Computed properties of CoPbO6At (P312)

The starting structure is a guess, made by putting other elements into another crystal's structure, with its cell estimated from like compounds, by learned potentials and a fit to DFT's volumes.

We optimised the atoms and lattice with plane-wave r2SCAN in our DFT code, keeping the symmetry. We then ran the hybrid HSE06 (VASP) on the result. For comparison we relaxed it with PBEsol (our DFT code).

Computing times, on virtual CPUs of a shared AMD EPYC server
Method | k-points | One run
r2SCAN (our DFT code) | 5×5×5 | 39 s on 1 CPU
r2SCAN (VASP) | 5×5×5 | not given
PBEsol (our DFT code) | 5×5×5 | 32 s on 1 CPU
r2SCAN+rVV10 (our DFT code) | 5×5×5 | 74 s on 1 CPU
HSE06 (VASP) | 3×3×3 | not given
One run is the wall time to compute the 9-atom cell from scratch, at fixed geometry with those k-points, plus any analysis of its bands, orbitals and charges, which differs between methods.

The properties listed below are for a state with no moment on Co. Spin-orbit coupling is left out of the properties listed below, though the crystal holds Pb. Spin-orbit coupling splits the 6p bands of At by 2 eV or more, so the gaps, masses and densities of states of a method without it are rough.

data_CoPbO6At
_symmetry_space_group_name_H-M 'P312'
_symmetry_Int_Tables_number 149
_cell_length_a 5.174
_cell_length_b 5.174
_cell_length_c 5.422
_cell_angle_alpha 90
_cell_angle_beta 90
_cell_angle_gamma 120
loop_
_atom_site_label
_atom_site_fract_x
_atom_site_fract_y
_atom_site_fract_z
O1 0.0217 0.638 0.2988
Co1 0.3333 0.6667 0.5
Pb1 0 0 0
At1 0.6667 0.3333 0.5

At 0 K, PBEsol finds no imaginary vibration at the zone centre.

Property | Method and value
Band gap (eV) | r2SCAN gives 0.42, HSE06 gives 1.36, PBEsol gives 0.00
Formation energy (eV/atom) | r2SCAN gives −0.814, PBEsol gives −0.781
Volume per atom (Å³) | r2SCAN gives 13.97, PBEsol gives 13.73
Bulk modulus (GPa) | PBEsol gives 88
Harmonic-mean electron mass (m_e) | r2SCAN gives 0.860
Harmonic-mean hole mass (m_e) | r2SCAN gives 2.00

In r2SCAN the gap is indirect; the valence edge is mainly Co d and O p; the conduction edge is mainly O p and Co d.